Relaxed structures: Pnma MoO3(100) on R-3m SnSb2Te4(0001)

6 cells of MoO3(100) on 5 of SnSb2Te4(0001), with [001] along [10-10]; the film is strained by −2.1% and −3.8% in the plane and +3.6% along its normal. The learned potential PET-MAD placed the film on the substrate, for up to three pairs of terminations. DFT then relaxed up to 6 Å on each side of the interface, with the rest of the substrate held and the rest of the film rigid, and the same atoms of each slab alone.

The interface (36 Mo, 108 O, 20 Sb, 10 Sn and 40 Te atoms), relaxed in r2SCAN+rVV10:
214
Lattice="0 7.5049 0 -10.8323 -3.7524 0 0 0 61.44" pbc="T T F"
Te -8.664 -2.498 6.654
Te -10.831 1.255 6.654
Te -6.498 1.255 6.654
Te -2.165 1.255 6.654
Te -4.331 5.007 6.654
Sb -10.828 -3.746 8.319
Sb -8.662 0.007 8.319
Sb -4.329 0.007 8.319
Sb -6.495 3.759 8.319
Sb -2.162 3.759 8.319
Te -6.501 -1.249 10.303
Te -8.668 2.504 10.303
Te -4.335 2.504 10.303
Te -0.002 2.504 10.303
Te -2.168 6.256 10.303
Sn -8.666 -2.502 12.176
Sn -6.499 1.251 12.176
Sn -2.167 1.251 12.176
Sn -4.333 5.003 12.176
Sn 0 5.003 12.176
Te -8.666 0 14.056
Te -4.333 0 14.056
Te 0 0 14.056
Te -6.499 3.752 14.056
Te -2.167 3.752 14.056
Sb -6.499 -1.251 16.032
Sb -8.666 2.502 16.032
Sb -4.333 2.502 16.032
Sb 0 2.502 16.032
Sb -2.167 6.254 16.032
Te -8.666 -2.502 17.689
Te -6.499 1.251 17.689
Te -2.167 1.251 17.689
Te -4.333 5.003 17.689
Te 0 5.003 17.689
Te -8.666 0 20.766
Te -4.333 0 20.766
Te 0 0 20.766
Te -6.499 3.752 20.766
Te -2.167 3.752 20.766
Sb -6.499 -1.251 22.423
Sb -8.666 2.502 22.423
Sb -4.333 2.502 22.423
Sb 0 2.502 22.423
Sb -2.167 6.254 22.423
Te -8.666 -2.502 24.398
Te -6.499 1.251 24.398
Te -2.167 1.251 24.398
Te -4.333 5.003 24.398
Te 0 5.003 24.398
Sn -8.666 0 26.279
Sn -4.333 0 26.279
Sn 0 0 26.279
Sn -6.499 3.752 26.279
Sn -2.167 3.752 26.279
Te -10.826 -1.256 28.126
Te -6.49 -1.246 28.127
Te -8.654 2.515 28.107
Te -4.331 2.509 28.122
Te -2.166 6.265 28.108
Sb -8.671 -2.466 30.144
Sb -2.177 1.284 30.145
Sb -0.005 5.02 30.146
Sb -6.508 1.277 30.166
Sb -4.337 5.032 30.163
Te -8.688 0.03 31.788
Te -4.357 0.022 31.792
Te -0.003 0.014 31.757
Te -6.473 3.773 31.789
Te -2.126 3.778 31.784
O -10.725 -1.691 34.174
O -7.088 -1.653 34.186
O -10.726 1.726 34.165
O -7.09 1.69 34.195
O -3.539 2.064 34.184
O -3.533 5.481 34.194
Mo -10.726 -1.897 35.844
Mo -10.736 1.81 35.844
Mo -7.119 -1.902 35.851
Mo -7.111 1.798 35.873
Mo -3.52 1.848 35.853
O -7.204 3.802 35.918
Mo -3.505 5.559 35.874
O -3.628 0.05 35.96
O -10.643 3.804 35.973
O -0.002 3.802 36.211
O -7.041 0.048 36.289
O -3.409 3.8 36.258
O -8.924 -1.707 36.442
O -8.929 1.921 36.439
O -1.708 1.869 36.43
O -1.702 5.848 36.422
O -5.316 2.074 36.461
O -5.321 5.645 36.467
O -7.129 -1.957 38.35
O -10.737 -1.689 38.337
O -10.739 1.834 38.349
O -3.513 1.799 38.343
O -7.124 2.106 38.336
O -3.514 5.856 38.329
O -8.786 0.163 38.633
O -5.47 0.162 38.621
O -1.56 0.165 38.639
O -9.076 3.914 38.608
O -5.152 3.918 38.649
O -1.842 3.913 38.613
Mo -8.921 -1.573 38.916
Mo -5.337 -1.572 38.916
Mo -8.947 2.181 38.916
Mo -5.306 2.184 38.917
Mo -1.723 2.177 38.916
Mo -1.699 5.935 38.918
O -8.934 -1.668 40.582
O -5.324 -1.668 40.582
O -8.934 2.084 40.582
O -5.324 2.084 40.582
O -1.713 2.084 40.582
O -1.713 5.836 40.582
O -10.743 -3.549 41.246
O -10.743 0.204 41.246
O -7.132 0.204 41.246
O -3.522 0.204 41.246
O -7.132 3.956 41.246
O -3.522 3.956 41.246
Mo -10.741 -3.463 42.914
Mo -10.741 0.289 42.914
Mo -7.131 0.289 42.914
Mo -3.52 0.289 42.914
Mo -7.131 4.042 42.914
Mo -3.52 4.042 42.914
O -10.74 -1.721 43.207
O -7.129 -1.721 43.207
O -10.74 2.032 43.207
O -7.129 2.032 43.207
O -3.518 2.032 43.207
O -3.518 5.784 43.207
O -8.937 0.061 43.493
O -5.326 0.061 43.493
O -1.715 0.061 43.493
O -8.937 3.813 43.493
O -5.326 3.813 43.493
O -1.715 3.813 43.493
O -10.728 -3.658 45.386
O -10.728 0.094 45.386
O -7.118 0.094 45.386
O -3.507 0.094 45.386
O -7.118 3.847 45.386
O -3.507 3.847 45.386
O -8.925 -1.877 45.668
O -8.925 1.876 45.668
O -5.314 1.876 45.668
O -1.703 1.876 45.668
O -5.314 5.628 45.668
O -1.703 5.628 45.668
Mo -8.923 -0.135 45.965
Mo -5.312 -0.135 45.965
Mo -1.701 -0.135 45.965
Mo -8.923 3.618 45.965
Mo -5.312 3.618 45.965
Mo -1.701 3.618 45.965
O -8.924 -0.043 47.635
O -5.313 -0.043 47.635
O -1.702 -0.043 47.635
O -8.924 3.709 47.635
O -5.313 3.709 47.635
O -1.702 3.709 47.635
O -10.727 -1.917 48.296
O -7.117 -1.917 48.296
O -10.727 1.836 48.296
O -7.117 1.836 48.296
O -3.506 1.836 48.296
O -3.506 5.588 48.296
Mo -10.73 -2 49.964
Mo -7.119 -2 49.964
Mo -10.73 1.753 49.964
Mo -7.119 1.753 49.964
Mo -3.508 1.753 49.964
Mo -3.508 5.505 49.964
O -10.74 0.013 50.269
O -7.129 0.013 50.269
O -3.519 0.013 50.269
O -10.74 3.766 50.269
O -7.129 3.766 50.269
O -3.519 3.766 50.269
O -8.93 -1.774 50.538
O -5.319 -1.774 50.538
O -8.93 1.978 50.538
O -5.319 1.978 50.538
O -1.709 1.978 50.538
O -1.709 5.731 50.538
O -10.736 -1.834 52.455
O -7.125 -1.834 52.455
O -10.736 1.919 52.455
O -7.125 1.919 52.455
O -3.515 1.919 52.455
O -3.515 5.671 52.455
O -8.931 0.135 52.741
O -5.321 0.135 52.741
O -1.71 0.135 52.741
O -8.931 3.888 52.741
O -5.321 3.888 52.741
O -1.71 3.888 52.741
Mo -8.93 -1.607 53.042
Mo -5.319 -1.607 53.042
Mo -8.93 2.146 53.042
Mo -5.319 2.146 53.042
Mo -1.708 2.146 53.042
Mo -1.708 5.898 53.042
O -8.929 -1.691 54.705
O -5.318 -1.691 54.705
O -8.929 2.061 54.705
O -5.318 2.061 54.705
O -1.708 2.061 54.705
O -1.708 5.814 54.705

The strained slab of Pnma MoO3(100) alone (36 Mo and 108 O atoms), relaxed in r2SCAN+rVV10:
144
Lattice="0 7.5049 0 -10.8323 -3.7524 0 0 0 34.56" pbc="T T F"
O -10.716 -1.751 7.065
O -7.102 -1.768 7.068
O -7.099 1.75 7.072
O -3.495 1.982 7.064
O -10.709 2.241 7.054
O -3.491 5.506 7.078
Mo -7.126 -1.961 8.721
Mo -10.737 -1.548 8.717
Mo -7.096 1.759 8.736
Mo -3.516 1.792 8.717
Mo -10.705 2.236 8.717
Mo -3.482 5.511 8.741
O -3.664 0.041 8.906
O -7.277 3.79 8.901
O -0.055 3.962 8.891
O -10.571 -3.548 9.116
O -6.962 0.043 9.133
O -3.349 3.791 9.129
O -8.912 -1.587 9.304
O -8.925 1.865 9.299
O -1.694 1.868 9.304
O -5.305 2.159 9.299
O -5.31 5.617 9.311
O -1.699 5.917 9.3
O -7.113 -1.95 11.234
O -10.722 -1.596 11.216
O -10.722 1.834 11.232
O -3.503 1.803 11.231
O -7.108 2.122 11.217
O -3.5 5.874 11.221
O -8.743 0.182 11.536
O -5.458 0.175 11.499
O -1.523 0.184 11.535
O -9.07 3.931 11.499
O -5.135 3.932 11.535
O -1.85 3.93 11.501
Mo -8.904 -1.556 11.804
Mo -5.324 -1.56 11.804
Mo -8.931 2.192 11.805
Mo -5.292 2.197 11.805
Mo -1.713 2.192 11.804
Mo -1.683 5.95 11.805
O -8.923 -1.654 13.47
O -5.312 -1.654 13.47
O -8.923 2.099 13.47
O -5.312 2.099 13.47
O -1.702 2.099 13.47
O -1.702 5.851 13.47
O -10.732 -3.534 14.134
O -10.732 0.218 14.134
O -7.121 0.218 14.134
O -3.51 0.218 14.134
O -7.121 3.971 14.134
O -3.51 3.971 14.134
Mo -10.73 -3.449 15.802
Mo -10.73 0.304 15.802
Mo -7.119 0.304 15.802
Mo -3.508 0.304 15.802
Mo -7.119 4.056 15.802
Mo -3.508 4.056 15.802
O -10.729 -1.706 16.095
O -7.118 -1.706 16.095
O -10.729 2.046 16.095
O -7.118 2.046 16.095
O -3.507 2.046 16.095
O -3.507 5.799 16.095
O -8.925 0.075 16.381
O -5.314 0.075 16.381
O -1.704 0.075 16.381
O -8.925 3.828 16.381
O -5.314 3.828 16.381
O -1.704 3.828 16.381
O -10.717 -3.644 18.274
O -10.717 0.109 18.274
O -7.106 0.109 18.274
O -3.495 0.109 18.274
O -7.106 3.861 18.274
O -3.495 3.861 18.274
O -8.913 -1.862 18.556
O -8.913 1.89 18.556
O -5.303 1.89 18.556
O -1.692 1.89 18.556
O -5.303 5.643 18.556
O -1.692 5.643 18.556
Mo -8.911 -0.12 18.853
Mo -5.301 -0.12 18.853
Mo -1.69 -0.12 18.853
Mo -8.911 3.632 18.853
Mo -5.301 3.632 18.853
Mo -1.69 3.633 18.853
O -8.912 -0.029 20.523
O -5.302 -0.029 20.523
O -1.691 -0.029 20.523
O -8.912 3.724 20.523
O -5.302 3.724 20.523
O -1.691 3.724 20.523
O -10.716 -1.902 21.184
O -7.105 -1.902 21.184
O -10.716 1.85 21.184
O -7.105 1.85 21.184
O -3.495 1.85 21.184
O -3.495 5.603 21.184
Mo -10.719 -1.985 22.852
Mo -7.108 -1.985 22.852
Mo -10.719 1.767 22.852
Mo -7.108 1.767 22.852
Mo -3.497 1.767 22.852
Mo -3.497 5.52 22.852
O -10.729 0.028 23.157
O -7.118 0.028 23.157
O -3.507 0.028 23.157
O -10.729 3.78 23.157
O -7.118 3.78 23.157
O -3.507 3.78 23.157
O -8.919 -1.76 23.426
O -5.308 -1.76 23.426
O -8.919 1.993 23.426
O -5.308 1.993 23.426
O -1.697 1.993 23.426
O -1.697 5.745 23.426
O -10.725 -1.819 25.342
O -7.114 -1.819 25.342
O -10.725 1.933 25.342
O -7.114 1.933 25.342
O -3.503 1.933 25.342
O -3.503 5.686 25.342
O -8.92 0.15 25.629
O -5.309 0.15 25.629
O -1.698 0.15 25.629
O -8.92 3.902 25.629
O -5.309 3.902 25.629
O -1.698 3.902 25.629
Mo -8.918 -1.592 25.93
Mo -5.308 -1.592 25.93
Mo -8.918 2.16 25.93
Mo -5.308 2.16 25.93
Mo -1.697 2.16 25.93
Mo -1.697 5.913 25.93
O -8.918 -1.677 27.593
O -5.307 -1.677 27.593
O -8.918 2.076 27.593
O -5.307 2.076 27.593
O -1.696 2.076 27.593
O -1.696 5.828 27.593
